Relaxed crystal structures

CrReF7 (I4mm), relaxed in r2SCAN+U:
{"group": "I4mm", "cell": {"a": 3.91, "c": 15.263}, "sites": [["Cr", "2a", 0, 0, 0.125], ["Re", "2a", 0, 0, 0.8626], ["F", "2a", 0, 0, -0.0079], ["F", "2a", 0, 0, 0.244], ["F", "2a", 0, 0, 0.7417], ["F", "4b", 0, 0.5, 0.1144], ["F", "4b", 0, 0.5, 0.8712]]}
